Relaxed point defects in AgS (Pbca)

Each is one defect in a periodic cell, named by the atoms that it adds and removes. Nearby atoms may have rearranged, and its site needn't be the most stable one. Unless it was free, the lattice is the bulk crystal's, which may come from another functional.

Ag in place of one S atom (Ag33S31, charge -1), relaxed in r2SCAN+rVV10:
64
Lattice="11.36 0 0 5.68 -7.4695 -7.4442 5.68 7.4695 -7.4442" pbc="T T T"
S 17.685 0.428 -14.168
Ag 14.193 -0.844 -13.999
Ag 20.563 -0.991 -13.855
Ag 13.277 1.663 -12.96
Ag 11.806 -0.869 -12.213
Ag 17.362 -0.99 -12.084
Ag 19.563 2.676 -12.075
S 9.262 0.449 -11.829
S 15.075 0.437 -11.715
S 17.727 -4.215 -10.45
S 12.115 3.31 -10.484
S 12.038 -4.154 -10.423
S 13.673 -0.494 -10.425
S 19.287 -0.495 -10.448
S 17.775 3.39 -10.371
Ag 8.919 -2.713 -10.123
Ag 11.165 1.076 -10.117
Ag 8.813 4.799 -10.067
Ag 14.632 -2.693 -9.974
Ag 16.829 1.183 -10.012
Ag 8.207 -6.279 -8.554
Ag 17.549 -2.562 -8.544
Ag 8.225 1.044 -8.451
Ag 13.88 1.087 -8.478
Ag 11.679 4.821 -8.481
Ag 11.683 -2.699 -8.385
S 14.84 -4.265 -8.061
S 10.735 -0.437 -8.114
S 16.409 -0.434 -8.122
S 9.299 3.239 -8.081
S 14.861 3.276 -8.095
S 9.26 -4.125 -8.048
Ag 6.274 5.021 -8.039
Ag 5.916 -7.107 -7.22
S 13.535 -3.296 -6.687
S 7.904 -3.237 -6.68
S 12.063 0.429 -6.704
S 6.355 0.505 -6.733
S 8.036 4.148 -6.651
S 13.58 4.293 -6.734
Ag 5.441 -4.497 -6.531
Ag 8.867 -1.005 -6.367
Ag 14.513 -1.032 -6.44
Ag 5.344 2.736 -6.411
Ag 11.243 2.731 -6.425
Ag 11.102 -4.799 -6.284
Ag 5.884 -1.051 -4.804
Ag 11.586 -1.007 -4.667
Ag 13.924 2.75 -4.749
Ag 8.279 2.794 -4.555
S 3.508 0.494 -4.426
S 9.125 0.512 -4.389
S 10.733 4.178 -4.391
S 5.108 4.279 -4.395
S 5.001 -3.28 -4.336
S 10.706 -3.283 -4.327
S 7.676 -0.39 -3.142
S 13.557 -0.417 -3.037
Ag 8.682 -2.78 -2.878
Ag 5.395 1.033 -2.674
Ag 11.037 1.071 -2.532
S 10.235 -0.957 -1.319
Ag 8.213 0.923 -0.955
S 4.949 -0.448 -0.624

Ag in place of one S atom (Ag33S31, charge -3), relaxed in r2SCAN+rVV10:
64
Lattice="11.36 0 0 5.68 -7.4695 -7.4442 5.68 7.4695 -7.4442" pbc="T T T"
Ag 11.562 0.091 -14.572
S 17.717 0.403 -14.169
Ag 20.425 -1.01 -13.815
Ag 13.309 1.525 -13.038
Ag 19.629 2.656 -12.184
Ag 12.039 -1.022 -12.12
Ag 17.413 -0.914 -11.853
S 9.333 0.438 -11.84
S 15.043 0.737 -11.483
S 8.023 -0.557 -10.461
S 17.839 3.451 -10.489
S 12.122 -4.137 -10.434
S 12.08 3.299 -10.439
S 13.765 -0.455 -10.29
Ag 8.916 -2.865 -10.18
Ag 15.075 -2.695 -10.167
Ag 11.263 0.985 -10.175
S 17.973 -4.502 -10.057
Ag 16.904 1.308 -9.889
Ag 17.583 -2.463 -8.786
Ag 7.965 -6.245 -8.489
Ag 8.219 0.959 -8.501
Ag 13.855 -6.437 -8.422
Ag 11.642 -2.686 -8.356
Ag 11.548 4.755 -8.386
Ag 13.741 1.026 -8.28
Ag 17.485 4.977 -8.342
S 14.86 -4.168 -8.154
S 9.172 3.187 -8.216
S 10.679 -0.41 -8.077
S 16.457 -0.428 -8.117
S 14.808 3.197 -8.074
S 9.407 -4.144 -7.975
S 7.708 3.951 -6.905
Ag 5.616 -4.604 -6.84
S 7.978 -3.306 -6.663
S 13.602 -3.211 -6.735
S 6.383 0.457 -6.682
S 13.54 4.248 -6.732
S 11.893 0.545 -6.622
Ag 8.562 6.482 -6.584
Ag 5.361 2.744 -6.467
Ag 8.766 -1.018 -6.383
Ag 14.622 -1.02 -6.35
Ag 11.19 -4.829 -6.267
Ag 10.976 2.768 -6.142
S 10.167 4.852 -5.099
Ag 5.837 -1.147 -4.803
Ag 13.507 2.794 -4.736
Ag 11.565 -0.929 -4.575
Ag 8.491 2.876 -4.574
S 5.054 -3.415 -4.456
S 10.7 -3.25 -4.382
S 9.049 0.492 -4.395
S 3.465 0.601 -4.443
S 5.162 4.256 -4.4
S 7.584 -0.397 -3.169
S 13.615 -0.457 -3.064
Ag 8.645 -2.853 -2.916
Ag 3.248 -2.671 -2.731
Ag 5.387 1.077 -2.72
Ag 10.878 1.038 -2.386
S 10.012 -0.986 -1.287
S 4.961 -0.405 -0.645

S in place of one Ag atom (Ag31S33, charge +1), loosely relaxed in r2SCAN+rVV10:
64
Lattice="11.36 0 0 5.68 -7.4695 -7.4442 5.68 7.4695 -7.4442" pbc="T T T"
S 12.066 0.436 -14.256
S 17.74 0.449 -14.187
Ag 20.204 -0.963 -13.851
Ag 11.688 -1.148 -12.294
Ag 17.335 -1.009 -12.145
Ag 13.913 2.701 -12.133
S 14.819 0.436 -11.85
S 9.23 0.479 -11.858
S 13.467 -0.53 -10.559
S 12.005 -4.202 -10.453
S 17.722 -4.242 -10.542
S 19.249 -0.452 -10.515
S 12.008 3.234 -10.489
S 17.675 3.217 -10.491
Ag 11.198 0.914 -10.224
Ag 8.835 -2.681 -10.068
Ag 14.473 -2.715 -10.129
Ag 16.596 1.021 -10.136
Ag 8.736 4.746 -10.149
Ag 14.489 4.8 -10.099
Ag 17.473 -2.713 -8.571
Ag 11.801 4.859 -8.607
Ag 8.292 1.057 -8.542
Ag 11.73 -2.705 -8.413
Ag 17.265 4.686 -8.417
S 10.583 -0.526 -8.169
S 16.533 -0.5 -8.193
S 9.183 3.3 -8.166
S 9.229 -4.236 -8.112
S 14.894 -4.184 -8.13
S 14.956 3.309 -8.14
S 13.453 0.864 -7.441
S 6.456 0.402 -6.781
S 7.863 4.21 -6.779
S 13.615 4.25 -6.801
S 7.883 -3.331 -6.745
S 13.606 -3.225 -6.736
S 11.676 0.509 -6.696
Ag 5.492 -4.74 -6.501
Ag 14.717 -1.048 -6.47
Ag 11.123 2.998 -6.549
Ag 8.818 6.473 -6.465
Ag 11.124 -4.779 -6.412
Ag 8.768 -1.05 -6.392
Ag 5.458 2.612 -6.385
Ag 13.851 -4.776 -4.759
Ag 5.852 -1.071 -4.75
Ag 8.178 2.74 -4.756
Ag 13.963 2.752 -4.747
Ag 11.514 -1.001 -4.585
S 4.961 -3.356 -4.397
S 10.659 -3.312 -4.407
S 9.122 0.475 -4.409
S 4.971 4.133 -4.402
S 10.686 4.211 -4.402
S 3.572 0.442 -4.338
S 7.782 -0.471 -3.076
S 13.513 -0.488 -3.114
Ag 5.37 1.044 -2.622
Ag 10.923 1.118 -2.637
Ag 2.528 1.027 -1.12
Ag 8.222 1.053 -1.072
S 5.039 -0.485 -0.654
S 10.703 -0.457 -0.727

S in place of one Ag atom (Ag31S33, charge -1), loosely relaxed in r2SCAN+rVV10:
64
Lattice="11.36 0 0 5.68 -7.4695 -7.4442 5.68 7.4695 -7.4442" pbc="T T T"
S 17.719 0.42 -14.191
S 12.041 0.465 -14.246
Ag 20.281 -0.939 -13.863
Ag 11.686 -1.095 -12.251
Ag 13.99 2.651 -12.182
Ag 17.243 -0.951 -12.053
S 14.846 0.347 -11.93
S 9.197 0.475 -11.823
S 13.497 -0.531 -10.566
S 11.965 -4.222 -10.499
S 17.692 -4.228 -10.486
S 19.209 -0.48 -10.494
S 17.728 3.196 -10.45
S 12.175 3.126 -10.392
Ag 8.8 -2.712 -10.121
Ag 14.49 -2.691 -10.05
Ag 11.08 0.907 -10.119
Ag 8.924 4.754 -10.121
Ag 16.451 1.135 -9.961
S 14.07 1.898 -8.812
Ag 17.55 4.836 -8.564
Ag 13.856 -6.392 -8.472
Ag 17.389 -2.784 -8.458
Ag 11.679 -2.682 -8.534
Ag 8.2 0.971 -8.47
Ag 11.657 4.675 -8.465
S 9.221 -4.228 -8.14
S 14.853 -4.194 -8.081
S 16.406 -0.593 -8.123
S 10.677 -0.493 -8.075
S 9.232 3.19 -8.12
S 14.884 3.57 -8.048
S 6.335 0.408 -6.766
S 7.889 4.145 -6.771
S 7.887 -3.345 -6.739
S 13.508 -3.248 -6.726
Ag 14.341 -0.837 -6.697
S 11.974 0.355 -6.638
S 13.496 4.341 -6.624
Ag 11.163 -4.747 -6.474
Ag 8.842 6.398 -6.535
Ag 5.367 -4.797 -6.355
Ag 8.772 -1.086 -6.366
Ag 11.115 2.627 -6.384
Ag 5.446 2.668 -6.446
Ag 5.953 -1.097 -4.775
Ag 13.897 2.658 -4.765
Ag 13.962 -4.719 -4.709
Ag 11.582 -1.124 -4.704
Ag 8.232 2.786 -4.678
S 4.97 4.161 -4.455
S 5.056 -3.317 -4.373
S 3.469 0.403 -4.449
S 9.129 0.511 -4.423
S 10.689 4.184 -4.412
S 10.671 -3.359 -4.348
S 13.525 -0.524 -3.054
S 7.772 -0.357 -3.043
Ag 8.798 -2.552 -2.783
Ag 5.276 1.009 -2.724
Ag 11.005 1.021 -2.724
Ag 2.543 1.032 -1.099
S 5.063 -0.511 -0.695
S 10.73 -0.487 -0.733

S in place of one Ag atom (Ag31S33, charge -3), relaxed in r2SCAN+rVV10:
64
Lattice="11.36 0 0 5.68 -7.4695 -7.4442 5.68 7.4695 -7.4442" pbc="T T T"
S 17.712 0.541 -14.284
S 12.109 0.465 -14.242
Ag 11.608 -1.087 -12.222
Ag 17.069 -1.081 -12.142
S 14.831 0.37 -11.987
S 9.163 0.418 -11.88
S 13.484 -0.498 -10.619
S 17.797 3.182 -10.62
S 19.16 -0.431 -10.5
S 11.882 -4.243 -10.425
Ag 8.465 -2.829 -10.359
S 17.512 -4.286 -10.347
Ag 10.99 1.038 -10.256
Ag 16.689 0.995 -10.196
Ag 14.316 -2.669 -9.974
Ag 8.985 4.861 -10.018
S 12.668 2.836 -9.925
S 14.282 1.84 -8.909
Ag 17.524 4.629 -8.556
Ag 13.927 -6.414 -8.484
Ag 11.674 -2.639 -8.505
Ag 8.285 1.058 -8.547
Ag 12.192 4.764 -8.351
Ag 17.196 -2.844 -8.279
S 9.165 -4.152 -8.241
S 16.399 -0.509 -8.154
S 10.685 -0.437 -8.128
S 9.279 3.253 -8.063
S 15.161 3.51 -8.097
S 14.849 -4.187 -8.013
S 7.876 -3.295 -6.787
S 6.376 0.453 -6.81
S 13.445 -3.26 -6.714
S 11.985 0.423 -6.7
S 7.903 4.172 -6.731
Ag 14.37 -0.909 -6.636
Ag 14.726 6.266 -6.643
Ag 8.945 6.404 -6.605
Ag 11.053 -4.713 -6.547
Ag 8.805 -1.056 -6.446
Ag 11.279 2.79 -6.43
Ag 5.381 2.629 -6.337
Ag 5.434 -4.888 -6.091
S 12.993 4.777 -5.913
Ag 13.859 2.639 -5.089
Ag 5.856 -1.155 -5.02
Ag 8.161 -4.757 -4.775
Ag 11.565 -1.119 -4.791
Ag 14.199 -4.619 -4.609
Ag 8.092 2.753 -4.64
S 9.083 0.477 -4.473
S 14.748 0.472 -4.475
S 10.667 -3.364 -4.406
S 4.918 4.161 -4.401
S 5.05 -3.261 -4.287
S 10.376 3.993 -4.196
S 13.482 -0.484 -3.065
S 7.755 -0.392 -3.073
Ag 5.268 0.93 -2.819
Ag 10.926 0.921 -2.726
Ag 8.979 -2.431 -2.58
Ag 2.564 1.074 -1.121
S 5.141 -0.538 -0.763
S 10.829 -0.546 -0.717

S in place of one Ag atom (Ag31S33, charge -2, atomic moments summing to 0.7 μB), loosely relaxed in r2SCAN+rVV10:
64
Lattice="11.36 0 0 5.68 -7.4695 -7.4442 5.68 7.4695 -7.4442" pbc="T T T"
S 12.106 0.455 -14.262
S 17.672 0.515 -14.242
Ag 17.146 -1.171 -12.294
Ag 11.664 -1.089 -12.232
S 14.858 0.356 -11.915
S 9.128 0.463 -11.877
S 13.503 -0.527 -10.566
S 19.141 -0.465 -10.532
S 17.758 3.183 -10.544
S 17.593 -4.267 -10.362
S 11.922 -4.232 -10.441
Ag 8.568 -2.808 -10.305
Ag 10.983 1.013 -10.255
Ag 16.754 0.922 -10.243
Ag 9.023 4.894 -9.995
Ag 14.38 -2.7 -9.935
S 12.685 2.817 -9.908
S 14.22 1.881 -8.795
Ag 17.524 4.699 -8.573
Ag 11.664 -2.659 -8.499
Ag 8.264 1.024 -8.541
Ag 11.914 4.765 -8.501
Ag 17.2 -2.854 -8.26
S 9.193 -4.153 -8.204
S 16.393 -0.515 -8.18
S 10.669 -0.45 -8.144
S 9.247 3.243 -8.066
S 14.856 -4.232 -7.978
S 15.097 3.542 -8.046
S 7.884 -3.295 -6.77
S 6.368 0.44 -6.83
S 13.46 -3.257 -6.704
Ag 14.374 -0.89 -6.676
S 11.973 0.401 -6.713
S 7.885 4.167 -6.718
Ag 8.855 6.437 -6.566
Ag 11.078 -4.708 -6.492
Ag 11.244 2.75 -6.453
Ag 14.738 6.416 -6.521
Ag 8.8 -1.049 -6.42
Ag 5.399 2.627 -6.358
Ag 5.435 -4.892 -6.086
S 13.047 4.71 -6.139
Ag 5.874 -1.161 -5.022
Ag 13.831 2.654 -5.027
Ag 8.197 -4.79 -4.789
Ag 11.575 -1.145 -4.809
Ag 14.161 -4.559 -4.561
Ag 8.153 2.763 -4.649
S 9.099 0.492 -4.451
S 14.761 0.47 -4.493
S 10.648 -3.367 -4.363
S 4.948 4.173 -4.403
S 5.065 -3.273 -4.277
S 10.488 4.056 -4.21
S 13.484 -0.489 -3.093
S 7.747 -0.378 -3.067
Ag 5.283 0.943 -2.839
Ag 10.972 0.941 -2.751
Ag 8.882 -2.486 -2.663
Ag 2.555 1.098 -1.164
Ag 8.21 1.039 -1.038
S 5.06 -0.483 -0.75
S 10.806 -0.533 -0.735
